Relaxed structures from a DFT study of the coincidence interface of NiAl(110) with O-terminated α-quartz SiO2(0001)

They can include metastable forms and reference structures, such as a clean host or a free molecule. Learned potentials proposed many of the starting structures, and made any amorphous part.

A slab (Al67Ni67O96Si40), relaxed in r2SCAN with the first 24 atoms held:
270
Lattice="8.5906 0 0 0 20.2483 0 0 0 29.8395" pbc="T T F"
Si 1.661 1.992 22.673
Si 5.957 4.523 22.673
Si 1.661 7.054 22.673
Si 5.957 9.585 22.673
Si 1.661 12.116 22.673
Si 5.957 14.647 22.673
Si 1.661 17.178 22.673
Si 5.957 19.709 22.673
O 1.901 0.489 23.312
O 6.196 3.02 23.312
O 1.901 5.551 23.312
O 6.196 8.082 23.312
O 1.901 10.613 23.312
O 6.196 13.144 23.312
O 1.901 15.675 23.312
O 6.196 18.206 23.312
O 5.451 0.489 23.84
O 1.155 3.02 23.84
O 5.451 5.551 23.84
O 1.155 8.082 23.84
O 5.451 10.613 23.84
O 1.155 13.144 23.84
O 5.451 15.675 23.84
O 1.155 18.206 23.84
Al 3.159 14.389 5.249
Al 0.308 18.485 5.22
Al 3.163 18.473 5.218
Al 6.01 18.488 5.243
Al 0.288 14.396 5.25
Al 6.026 14.392 5.255
Al 0.323 2.298 5.389
Al 3.164 2.301 5.405
Al 6.022 2.302 5.415
Al 0.299 10.335 5.386
Al 3.166 10.34 5.377
Al 6.036 10.334 5.383
Ni 1.717 16.44 5.371
Ni 4.593 16.432 5.372
Ni 7.452 16.446 5.387
Ni 1.758 0.257 5.464
Ni 4.569 0.26 5.485
Ni 7.465 0.267 5.466
Al 0.305 6.307 5.457
Al 3.172 6.31 5.451
Al 6.035 6.304 5.458
Ni 1.723 12.374 5.504
Ni 4.6 12.371 5.499
Ni 7.459 12.372 5.511
Ni 1.741 8.328 5.618
Ni 4.596 8.328 5.612
Ni 7.469 8.321 5.623
Ni 1.741 4.299 5.663
Ni 4.587 4.297 5.663
Ni 7.478 4.29 5.657
Al 0.296 16.438 7.293
Al 3.15 16.426 7.269
Al 6.008 16.442 7.295
Ni 7.476 18.456 7.302
Al 0.319 0.241 7.355
Al 3.173 0.249 7.417
Al 6.013 0.252 7.365
Al 0.295 12.377 7.417
Al 3.162 12.386 7.406
Al 6.03 12.389 7.419
Ni 1.716 14.408 7.356
Ni 4.595 14.416 7.375
Ni 7.447 14.427 7.384
Ni 1.753 18.451 7.353
Ni 4.541 18.455 7.352
Ni 7.51 2.257 7.512
Al 0.308 8.338 7.532
Al 3.184 8.344 7.532
Al 6.024 8.334 7.524
Ni 1.739 10.37 7.512
Ni 4.608 10.381 7.499
Ni 7.454 10.353 7.525
Ni 1.737 2.268 7.584
Ni 4.565 2.271 7.567
Al 0.314 4.292 7.576
Al 3.158 4.289 7.584
Al 6.036 4.287 7.558
Ni 1.74 6.327 7.58
Ni 4.6 6.307 7.577
Ni 7.469 6.31 7.598
Al 6.023 18.445 9.242
Ni 1.715 0.205 9.321
Ni 7.443 0.198 9.307
Ni 1.729 16.415 9.263
Ni 7.453 16.439 9.302
Ni 4.525 16.473 9.287
Al 0.33 18.466 9.337
Ni 4.669 0.248 9.434
Ni 1.732 12.376 9.428
Ni 4.585 12.401 9.426
Ni 7.464 12.388 9.437
Al 0.273 14.419 9.378
Al 3.158 14.446 9.356
Al 6.006 14.451 9.395
Al 6.104 2.256 9.462
Ni 7.435 8.339 9.537
Ni 1.766 8.351 9.537
Al 0.29 10.369 9.537
Al 3.202 10.377 9.522
Al 6.039 10.393 9.539
Al 3.094 18.47 9.459
Al 0.322 2.215 9.64
Ni 4.584 4.243 9.604
Ni 1.728 4.289 9.603
Ni 7.483 4.322 9.579
Al 0.328 6.331 9.635
Al 3.177 6.303 9.584
Al 6.01 6.309 9.592
Ni 4.634 8.347 9.579
Al 3.113 2.167 9.685
Ni 7.44 18.358 11.128
Ni 4.655 18.579 11.158
Ni 0.242 0.274 11.291
Ni 1.747 14.385 11.259
Ni 4.504 14.448 11.299
Ni 7.445 14.546 11.33
Ni 3.149 0.317 11.422
Ni 4.849 2.177 11.425
Al 6.04 12.55 11.421
Al 0.445 16.476 11.405
Al 5.784 16.472 11.38
Al 6.214 0.144 11.545
Ni 7.402 2.368 11.534
Al 0.369 8.34 11.542
Ni 1.757 10.418 11.47
Al 3.139 12.421 11.536
Al 0.312 12.475 11.54
Ni 3.052 16.5 11.465
Ni 1.629 18.61 11.452
Al 3.119 4.08 11.61
Al 6.036 4.334 11.626
Ni 7.378 6.441 11.569
Al 3.2 8.405 11.573
Al 6.021 8.475 11.627
Ni 7.475 10.434 11.56
Ni 4.682 10.502 11.59
Al 0.242 4.432 11.723
Ni 4.547 6.196 11.65
Ni 1.89 6.311 11.651
Ni 1.327 2.335 11.948
Ni 7.331 17.036 12.994
Al 3.487 18.103 13.067
Ni 7.959 19.35 13.111
Ni 3.208 2.096 13.174
Al 1.741 0.141 13.4
Ni 7.612 8.457 13.432
Al 2.153 15.137 13.395
Al 5.961 2.206 13.536
Al 5.864 6.68 13.617
Al 3.136 5.976 13.683
Al 1.667 9.769 13.665
Al 5.519 11.201 13.786
Al 1.297 3.378 14.278
O 3.61 14.764 14.424
O 2.946 19.296 14.385
O 4.545 2.556 14.525
O 0.169 4.676 14.531
O 0.353 20.231 14.536
O 4.34 7.053 14.602
O 0.195 9.684 14.588
O 4.39 12.245 14.581
O 0.859 15.147 14.558
Al 5.196 15.797 14.63
O 4.422 17.404 14.617
O 7.164 1.97 14.721
O 7.187 6.822 14.744
O 2.95 9.27 14.674
O 6.962 11.531 14.658
O 6.94 16.182 14.666
O 2.824 4.524 14.809
Si 8.173 1.037 15.509
Si 8.265 5.86 15.518
Si 8.117 10.855 15.532
Si 3.995 13.492 15.459
Si 8.34 15.811 15.505
Si 3.955 3.597 15.622
Si 3.911 8.372 15.57
Si 3.821 18.618 15.615
O 0.814 2.138 15.925
O 5.195 9.288 15.946
O 0.908 6.82 15.97
O 0.675 11.927 15.958
O 5.267 14.501 15.997
O 5.117 4.564 16.123
O 4.976 19.599 16.116
O 0.406 17.147 16.153
O 2.97 13.055 16.585
O 7.456 0.212 16.683
O 3.183 2.738 16.734
O 7.75 14.864 16.684
O 2.929 17.895 16.702
O 7.555 5.19 16.804
O 3.23 7.678 16.832
O 7.512 10.126 16.83
Si 1.662 12.267 17.229
Si 1.779 2.184 17.338
Si 1.77 7.155 17.335
Si 6.078 9.585 17.337
Si 1.526 17.324 17.336
Si 6.073 19.868 17.333
Si 6.155 4.653 17.41
Si 6.307 14.63 17.37
O 1.855 0.682 17.873
O 1.989 10.856 17.928
O 6.29 3.165 17.985
O 6.198 13.198 18.015
O 1.834 15.877 17.958
O 6.326 18.433 17.992
O 1.945 5.756 18.088
O 6.232 8.175 18.052
O 5.718 15.909 18.13
O 1.13 8.347 18.186
O 5.377 10.729 18.224
O 5.452 0.715 18.308
O 1.15 3.254 18.322
O 1.064 13.339 18.251
O 1.016 18.453 18.333
O 5.521 5.687 18.439
Si 1.451 9.728 19.012
Si 5.806 17.29 19.047
Si 5.712 2.116 19.107
Si 5.663 12.083 19.103
Si 1.383 14.728 19.051
Si 1.401 19.852 19.066
Si 1.393 4.652 19.155
Si 5.715 7.119 19.185
O 4.365 17.709 19.618
O 0.04 0.138 19.7
O 4.292 2.623 19.652
O 8.555 5.107 19.707
O 4.295 7.588 19.735
O 0.065 10.187 19.663
O 4.278 12.619 19.686
O 8.583 15.194 19.697
O 2.643 19.637 20.045
O 2.604 9.51 20.093
O 2.589 14.544 20.082
O 6.824 1.943 20.232
O 6.819 11.926 20.177
O 6.891 17.1 20.186
O 2.523 4.446 20.253
O 6.85 7.016 20.295
Si 3.718 18.664 20.817
Si 7.972 1.018 20.92
Si 3.684 3.51 20.902
Si 7.979 6.042 20.932
Si 3.685 8.584 20.885
Si 8.001 11.058 20.889
Si 3.688 13.614 20.858
Si 7.995 16.145 20.902
O 4.869 4.444 21.437
O 0.592 6.966 21.43
O 4.867 9.522 21.428
O 4.877 14.541 21.409
O 0.573 17.086 21.438
O 4.887 19.589 21.408
O 0.553 1.963 21.458
O 0.548 12.035 21.451
O 2.994 17.742 21.896
O 7.322 0.024 21.978
O 3.037 2.518 21.968
O 7.337 5.07 22.012
O 3.006 7.667 21.992
O 7.342 10.092 21.972
O 3.003 12.698 21.962
O 7.32 15.2 21.984

A slab (Al67Ni67O96Si40), relaxed in r2SCAN with the first 24 atoms held:
270
Lattice="8.5906 0 0 0 20.2483 0 0 0 29.8395" pbc="T T F"
Si 1.661 1.992 22.673
Si 5.957 4.523 22.673
Si 1.661 7.054 22.673
Si 5.957 9.585 22.673
Si 1.661 12.116 22.673
Si 5.957 14.647 22.673
Si 1.661 17.178 22.673
Si 5.957 19.709 22.673
O 1.901 0.489 23.312
O 6.196 3.02 23.312
O 1.901 5.551 23.312
O 6.196 8.082 23.312
O 1.901 10.613 23.312
O 6.196 13.144 23.312
O 1.901 15.675 23.312
O 6.196 18.206 23.312
O 5.451 0.489 23.84
O 1.155 3.02 23.84
O 5.451 5.551 23.84
O 1.155 8.082 23.84
O 5.451 10.613 23.84
O 1.155 13.144 23.84
O 5.451 15.675 23.84
O 1.155 18.206 23.84
Al 0.272 18.449 5.247
Al 3.141 18.438 5.249
Al 0.261 14.366 5.251
Al 3.137 14.365 5.256
Al 6.004 14.36 5.254
Al 5.994 18.455 5.271
Al 0.296 2.263 5.4
Al 3.133 2.264 5.413
Al 5.997 2.267 5.429
Al 0.277 10.301 5.368
Al 3.138 10.308 5.369
Al 6.008 10.301 5.365
Ni 1.682 16.41 5.39
Ni 4.585 16.404 5.395
Ni 7.426 16.409 5.414
Ni 1.728 0.218 5.474
Ni 4.549 0.226 5.503
Ni 7.436 0.234 5.489
Al 0.276 6.272 5.452
Al 3.146 6.274 5.45
Al 6.007 6.266 5.453
Ni 1.696 12.344 5.489
Ni 4.575 12.338 5.486
Ni 7.436 12.332 5.486
Ni 1.715 8.293 5.605
Ni 4.569 8.293 5.6
Ni 7.441 8.287 5.605
Ni 1.711 4.265 5.666
Ni 4.559 4.26 5.667
Ni 7.452 4.256 5.663
Al 0.263 16.401 7.321
Al 3.129 16.396 7.273
Al 5.995 16.411 7.329
Al 0.294 0.206 7.369
Al 3.135 0.215 7.422
Al 5.992 0.221 7.391
Al 0.27 12.342 7.401
Al 3.136 12.357 7.392
Al 6.006 12.354 7.4
Ni 1.68 14.376 7.356
Ni 4.585 14.383 7.372
Ni 7.424 14.378 7.385
Ni 1.711 18.415 7.367
Ni 4.537 18.428 7.38
Ni 7.451 18.42 7.364
Ni 7.489 2.224 7.528
Al 0.28 8.305 7.517
Al 3.156 8.313 7.519
Al 5.999 8.302 7.508
Ni 1.708 10.338 7.5
Ni 7.43 10.315 7.503
Ni 4.586 10.351 7.485
Ni 1.705 2.235 7.597
Ni 4.532 2.237 7.568
Al 0.287 4.262 7.581
Al 3.131 4.259 7.587
Al 6.007 4.254 7.561
Ni 1.712 6.298 7.578
Ni 4.574 6.281 7.579
Ni 7.44 6.277 7.592
Ni 1.677 0.18 9.347
Ni 7.441 0.184 9.335
Al 3.134 14.41 9.327
Ni 1.717 16.386 9.267
Ni 4.5 16.444 9.293
Al 6.028 18.424 9.317
Ni 4.611 0.222 9.426
Ni 1.704 12.346 9.424
Ni 4.566 12.38 9.418
Ni 7.435 12.354 9.402
Al 0.244 14.388 9.397
Al 5.993 14.428 9.409
Ni 7.432 16.403 9.362
Al 0.294 18.437 9.39
Al 3.077 18.441 9.426
Al 6.067 2.231 9.463
Ni 1.731 8.319 9.525
Ni 7.412 8.299 9.519
Al 0.254 10.337 9.53
Al 3.176 10.346 9.491
Al 6.021 10.363 9.527
Ni 4.554 4.22 9.613
Ni 1.703 4.271 9.606
Ni 7.454 4.29 9.583
Al 0.299 6.3 9.633
Al 3.151 6.277 9.581
Al 5.982 6.279 9.588
Ni 4.609 8.326 9.564
Al 0.301 2.202 9.657
Al 3.085 2.154 9.679
Ni 4.592 18.586 11.169
Ni 0.21 0.236 11.344
Ni 1.766 14.347 11.251
Ni 4.441 14.42 11.278
Ni 7.46 18.389 11.269
Ni 3.069 0.351 11.434
Ni 4.811 2.173 11.432
Ni 1.75 10.352 11.434
Al 6.001 12.532 11.396
Ni 7.425 14.581 11.412
Al 0.486 16.455 11.386
Al 5.703 16.478 11.38
Ni 1.676 18.581 11.417
Al 6.133 0.15 11.462
Ni 7.375 2.315 11.534
Al 0.331 8.311 11.545
Ni 4.633 10.436 11.545
Al 0.319 12.429 11.505
Al 3.123 12.363 11.528
Ni 3.037 16.46 11.487
Al 3.086 4.054 11.621
Al 6.015 4.307 11.629
Ni 1.861 6.274 11.647
Ni 7.351 6.406 11.559
Al 3.171 8.353 11.558
Al 5.997 8.441 11.603
Ni 7.426 10.414 11.583
Al 0.215 4.397 11.736
Ni 4.523 6.166 11.654
Ni 1.297 2.302 11.978
Ni 7.325 16.777 12.926
Al 3.52 18.019 13.093
Ni 3.187 2.087 13.194
Ni 7.401 12.954 13.185
Al 1.729 0.036 13.427
Ni 7.542 8.514 13.428
Al 2.181 15.083 13.401
Al 5.934 2.191 13.538
Al 5.837 6.687 13.614
Al 1.641 9.749 13.639
Al 3.109 5.965 13.684
Al 5.566 11.236 13.7
Al 1.245 3.365 14.316
O 3.642 14.708 14.429
O 3.001 19.241 14.369
O 4.532 2.561 14.538
O 0.136 4.692 14.518
O 4.312 7.055 14.598
O 0.166 9.747 14.574
O 7.032 11.702 14.639
O 4.434 12.179 14.625
O 0.867 15.069 14.562
Al 5.231 15.75 14.642
O 4.459 17.352 14.644
O 0.461 20.191 14.59
O 7.168 1.851 14.652
O 7.165 6.847 14.733
O 2.9 9.255 14.676
O 6.974 16.148 14.694
O 2.794 4.52 14.815
Si 8.212 0.967 15.467
Si 8.24 5.88 15.506
Si 8.146 10.914 15.54
Si 4.035 13.446 15.472
Si 8.378 15.773 15.523
Si 3.933 3.603 15.628
Si 3.881 8.373 15.565
Si 3.863 18.59 15.62
O 0.785 2.179 15.906
O 5.161 9.292 15.948
O 0.886 6.834 15.965
O 0.705 11.962 15.983
O 5.305 14.463 16.006
O 5.093 4.575 16.125
O 0.465 17.108 16.137
O 5.009 19.586 16.103
O 3.011 13.039 16.61
O 7.482 0.21 16.686
O 3.163 2.745 16.741
O 7.782 14.84 16.711
O 2.967 17.886 16.717
O 7.534 5.208 16.792
O 3.212 7.678 16.833
O 7.447 10.203 16.787
Si 1.747 2.196 17.323
Si 1.751 7.158 17.332
Si 6.043 9.606 17.328
Si 1.7 12.271 17.26
Si 1.559 17.319 17.339
Si 6.101 19.871 17.325
Si 6.138 4.669 17.406
Si 6.33 14.621 17.389
O 1.828 0.693 17.856
O 1.996 10.846 17.936
O 6.277 3.184 17.986
O 6.25 8.204 18.047
O 6.215 13.192 18.037
O 1.861 15.879 17.979
O 6.336 18.435 17.996
O 1.927 5.758 18.083
O 5.734 15.909 18.126
O 1.112 8.352 18.185
O 5.349 10.738 18.234
O 5.463 0.72 18.291
O 1.126 3.259 18.32
O 1.1 13.341 18.279
O 1.023 18.454 18.314
O 5.515 5.714 18.43
Si 1.442 9.724 19.02
Si 5.811 17.294 19.046
Si 5.715 2.117 19.099
Si 5.65 12.085 19.119
Si 1.393 14.74 19.072
Si 1.4 19.855 19.05
Si 1.384 4.652 19.152
Si 5.722 7.143 19.177
O 4.367 17.707 19.613
O 0.041 0.124 19.703
O 4.295 2.613 19.654
O 8.55 5.112 19.711
O 4.301 7.616 19.723
O 0.052 10.201 19.652
O 4.264 12.639 19.682
O 8.579 15.2 19.692
O 2.649 19.641 20.022
O 2.585 9.506 20.109
O 2.581 14.565 20.122
O 6.832 1.941 20.219
O 2.526 4.442 20.239
O 6.797 11.919 20.201
O 6.886 17.1 20.192
O 6.853 7.029 20.289
Si 3.716 18.667 20.808
Si 7.974 1.015 20.915
Si 3.684 3.507 20.898
Si 7.976 6.051 20.932
Si 3.683 8.588 20.889
Si 7.996 11.057 20.894
Si 3.684 13.622 20.87
Si 7.992 16.146 20.905
O 4.868 4.442 21.436
O 0.591 6.972 21.43
O 4.862 9.53 21.432
O 0.547 12.033 21.45
O 4.88 14.544 21.41
O 0.571 17.085 21.44
O 4.885 19.588 21.407
O 0.554 1.959 21.456
O 2.987 17.748 21.886
O 7.319 0.027 21.977
O 3.035 2.522 21.967
O 7.332 5.08 22.012
O 3.011 7.656 21.989
O 7.347 10.083 21.974
O 3.007 12.693 21.967
O 7.323 15.195 21.984

A periodic cell (Al92Ni92O96Si40), relaxed in r2SCAN with the first 54 atoms held:
320
Lattice="8.5906 0 0 0 20.2483 0 -0.2055 -1.1179 22.9978" pbc="T T T"
Al 2.565 10.848 0.036
O 0.933 18.949 0.004
O 7.076 4.971 0.07
O 1.665 13.934 0.14
O 1.621 2.091 0.169
O 5.095 6.414 0.216
Al 0.104 5.562 1.047
Al 3.493 6.118 1.097
Al 6.08 13.44 1.063
Al 6.015 18.033 1.114
Al 5.849 1.776 1.418
Al 0.539 9.578 1.44
Al 3.212 17.803 1.394
Al 0.274 17.899 1.376
Al 0.323 1.729 1.509
Al 3.038 1.792 1.473
Al 5.979 9.548 1.523
Al 0.394 13.598 1.497
Al 3.097 13.677 1.489
Ni 1.693 15.872 1.477
Ni 4.376 11.595 1.643
Ni 4.623 15.631 1.583
Ni 7.573 15.771 1.583
Al 6.074 5.73 1.681
Ni 1.766 19.882 1.698
Ni 4.412 19.917 1.737
Ni 7.407 20.069 1.688
Ni 7.306 3.6 1.784
Ni 2.131 4.267 1.761
Ni 1.568 7.398 1.799
Ni 7.726 11.599 1.832
Ni 4.506 3.777 1.875
Ni 7.671 7.635 1.885
Ni 3.167 9.546 1.937
Ni 1.755 11.624 2.031
O 2.204 10.683 21.63
Si 1.721 12.199 21.612
Si 6.151 -0.818 21.916
Si 1.805 7.101 21.9
Si 5.924 9.851 21.879
Si 6.051 14.707 21.942
Si 1.688 17.089 21.904
Si 5.831 4.633 22.031
Si 1.35 2.234 22.104
O 5.475 0.411 22.689
O 1.165 8.38 22.7
O 6.087 8.533 22.793
O 2.344 15.921 22.846
O 1.01 3.581 22.917
O 2.326 6.003 22.949
O 5.422 11.062 22.853
O 6.557 13.489 22.881
O 5.229 15.69 22.946
O 6.41 18.176 22.931
Ni 4.696 13.732 3.327
Ni 4.662 17.791 3.336
Ni 7.376 17.813 3.271
Ni 7.425 13.737 3.419
Al 3.175 15.746 3.439
Ni 1.737 17.768 3.402
Ni 7.423 1.65 3.508
Al 0.364 3.654 3.531
Al 0.328 15.734 3.466
Al 6.058 15.76 3.474
Al 0.269 19.822 3.544
Ni 1.721 1.559 3.565
Ni 4.568 1.609 3.578
Ni 4.495 5.674 3.564
Ni 7.558 5.652 3.564
Al 6.01 7.648 3.582
Al 3.199 7.735 3.553
Ni 7.481 9.662 3.556
Al 6.047 11.71 3.563
Ni 1.759 13.706 3.596
Al 3.125 19.815 3.622
Al 6.003 19.864 3.56
Al 3.117 3.592 3.75
Al 6.002 3.661 3.701
Ni 1.767 5.702 3.684
Ni 4.724 9.707 3.688
Al 3.27 11.687 3.747
Al 0.372 7.699 3.765
Ni 1.691 9.72 3.81
Al 0.283 11.717 3.816
Al 0.271 17.769 5.417
Al 3.187 17.773 5.44
Al 6.033 13.748 5.545
Ni 1.753 15.748 5.455
Ni 4.622 15.772 5.481
Ni 7.455 15.752 5.502
Al 6.039 17.79 5.462
Al 0.28 1.593 5.593
Al 3.142 1.581 5.639
Al 6.037 1.594 5.612
Ni 7.496 3.619 5.614
Al 0.317 5.644 5.642
Al 6.035 5.635 5.606
Ni 7.442 7.649 5.607
Ni 4.61 7.652 5.581
Al 0.298 13.749 5.609
Al 3.22 13.745 5.576
Ni 1.685 19.81 5.579
Ni 4.601 19.805 5.567
Ni 7.461 19.809 5.567
Ni 1.681 3.612 5.68
Ni 4.594 3.609 5.672
Al 3.166 5.641 5.665
Ni 1.8 7.681 5.668
Al 0.288 9.701 5.716
Al 3.215 9.694 5.696
Al 6.068 9.687 5.659
Ni 1.778 11.715 5.738
Ni 4.666 11.712 5.715
Ni 7.42 11.744 5.719
Ni 1.722 17.794 7.384
Al 0.358 15.747 7.543
Al 3.141 15.759 7.536
Ni 4.574 17.799 7.501
Ni 7.492 17.758 7.481
Ni 4.612 1.611 7.645
Ni 7.49 5.647 7.64
Al 6.034 7.649 7.634
Ni 1.772 13.716 7.647
Al 6.035 15.762 7.551
Al 0.294 19.81 7.617
Al 3.137 19.826 7.584
Al 6.036 19.811 7.584
Ni 1.677 1.587 7.686
Ni 7.482 1.582 7.684
Al 0.301 3.627 7.718
Al 3.124 3.612 7.671
Al 6.071 3.603 7.682
Ni 4.615 5.606 7.654
Ni 1.713 5.665 7.68
Al 0.311 7.681 7.66
Al 3.201 7.663 7.656
Ni 1.752 9.714 7.717
Ni 4.639 9.684 7.718
Ni 7.461 9.694 7.679
Al 0.298 11.722 7.742
Al 3.211 11.717 7.719
Al 6.053 11.74 7.745
Ni 4.615 13.749 7.653
Ni 7.463 13.75 7.672
Ni 4.488 15.794 9.533
Ni 7.594 15.764 9.526
Al 0.358 17.777 9.457
Al 3.083 17.801 9.458
Al 6.035 17.764 9.47
Ni 4.551 -0.459 9.555
Ni 7.47 -0.455 9.635
Al 3.151 1.581 9.611
Ni 4.543 3.601 9.643
Al 3.161 5.639 9.645
Al 6.086 5.625 9.613
Ni 1.791 7.685 9.63
Ni 7.443 7.677 9.628
Ni 1.722 -0.408 9.727
Al 6.045 1.528 9.669
Al 0.285 5.69 9.734
Ni 4.608 7.655 9.654
Al 0.292 9.695 9.701
Al 3.194 9.679 9.695
Al 6.073 9.698 9.675
Al 0.368 13.73 9.657
Al 3.22 13.726 9.701
Al 5.965 13.834 9.742
Al 0.283 1.581 9.751
Ni 1.724 3.628 9.802
Ni 7.549 3.611 9.775
Ni 1.801 11.726 9.761
Ni 4.635 11.704 9.767
Ni 7.4 11.773 9.849
Ni 1.784 15.709 9.785
Ni 6.08 15.844 11.346
Ni 4.548 17.757 11.267
Ni 7.479 17.831 11.297
Ni 7.499 13.812 11.447
Ni 4.559 1.586 11.503
Ni 1.78 5.651 11.53
Ni 4.666 5.7 11.466
Ni 4.678 9.648 11.527
Ni 1.686 17.81 11.455
Ni 1.837 1.589 11.563
Al 5.967 3.605 11.577
Ni 7.394 5.599 11.649
Ni 0.328 7.634 11.559
Ni 7.453 9.604 11.595
Ni 1.722 9.71 11.555
Ni 1.797 13.654 11.61
Ni 5.922 -0.521 11.669
Ni 7.382 1.651 11.666
Al 6.084 7.665 11.722
Al 0.136 -0.387 11.839
Al 0.306 11.754 11.825
Al 0.246 15.866 11.816
Al 3.299 -0.497 11.93
Al 3.14 7.676 11.918
Al 3.257 11.618 11.851
Al 3.293 15.816 11.853
Al 3.248 3.669 11.999
Al 0.397 3.592 12.111
Al 6.044 11.735 12.068
O 4.572 12.351 13.126
O 7.634 11.306 13.199
O 3.158 14.542 13.151
Al 6.009 17.516 13.161
O 0.194 15.341 13.521
Al 5.535 0.886 13.588
Al 0.942 8.039 13.706
Al 1.368 18.364 13.678
O 0.321 -0.428 13.81
O 3.638 4.142 13.769
O 0.649 4.188 13.814
Al 5.27 5.395 13.787
O 7.077 5.597 13.801
O 2.769 7.958 13.794
O 2.912 19.207 14.047
O 7.122 1.443 14.112
Si 3.95 13.516 14.15
O 4.614 17.172 14.186
O 7.234 17.38 14.396
O 0.47 9.434 14.597
O 4.471 1.726 14.672
Si 8.355 5.192 14.682
O 4.989 6.848 14.663
Si 8.154 10.736 14.68
Si 8.211 16.182 14.737
Si 8.284 0.658 14.872
Si 4.025 18.43 14.938
Si 4.017 3.183 15.026
Si 3.829 7.835 15.042
O 5.135 14.282 14.97
O 5.241 -0.732 15.228
O 0.633 6.612 15.192
O 2.964 12.723 15.202
O 0.995 17.234 15.178
O 0.409 11.97 15.321
O 0.797 1.695 15.427
O 5.3 4.192 15.452
O 4.425 9.275 15.486
O 6.815 10.41 15.501
O 7.567 15.184 15.848
O 7.65 -0.153 16.145
O 7.801 4.598 16.103
O 2.928 3.094 16.21
Si 1.767 12.186 16.185
O 2.99 7.196 16.271
Si 6.089 14.598 16.26
O 3.302 17.93 16.305
Si 5.712 9.662 16.389
Si 6.16 -0.581 16.593
Si 1.821 17.388 16.633
Si 1.729 2.102 16.677
Si 6.325 4.407 16.73
Si 1.459 6.946 16.66
O 2.039 10.776 16.959
O 6.241 13.198 17.044
O 6.295 8.318 17.092
O 1.723 15.915 17.196
O 2.22 0.702 17.317
O 0.942 8.317 17.343
O 1.519 13.304 17.326
O 5.444 15.699 17.265
O 6.139 18.266 17.354
O 5.466 0.566 17.48
O 5.849 5.711 17.536
O 5.285 10.724 17.516
O 6.23 3.091 17.627
O 1.406 5.658 17.613
O 1.149 18.49 17.583
O 0.973 2.981 17.81
Si 1.545 9.673 18.054
Si 6.06 7.174 18.206
Si 5.726 12.137 18.153
Si 1.574 14.653 18.191
Si 5.757 16.963 18.234
Si 1.709 -0.429 18.351
Si 5.676 1.822 18.462
Si 1.237 4.372 18.591
O 2.829 9.267 18.941
O 4.393 12.655 18.889
O 0.36 10.267 18.984
O 0.202 14.778 19.037
O 4.254 2.206 19.129
O 7.39 7.076 19.129
O 4.76 7.502 19.094
O 2.879 14.739 19.134
O 4.408 17.217 19.1
O 2.983 -0.809 19.249
O 0.464 0.126 19.19
O 6.926 11.944 19.196
O 7.057 16.724 19.168
O -0.118 4.643 19.443
O 2.575 4.223 19.523
O 6.756 1.433 19.574
Si 3.862 8.548 19.944
Si 3.842 13.735 19.944
Si 8.052 11.141 20.013
Si 8.144 15.893 20.022
Si 3.873 18.391 20.092
Si 3.601 3.174 20.243
Si 7.951 5.99 20.185
Si 8.041 0.761 20.261
O 0.806 16.75 20.586
O 4.817 9.605 20.7
O 0.372 12.283 20.733
O 5.109 14.418 20.657
O 5.21 19.067 20.653
O 0.651 6.564 20.932
O 0.182 1.961 21.043
O 4.846 3.885 21.005
O 3.048 7.689 21.054
O 7.331 10.213 21.125
O 2.929 13.099 21.087
O 6.74 5.651 21.194
O 7.592 -0.399 21.281
O 2.768 2.322 21.33
O 7.417 15.316 21.331
O 2.962 17.906 21.329
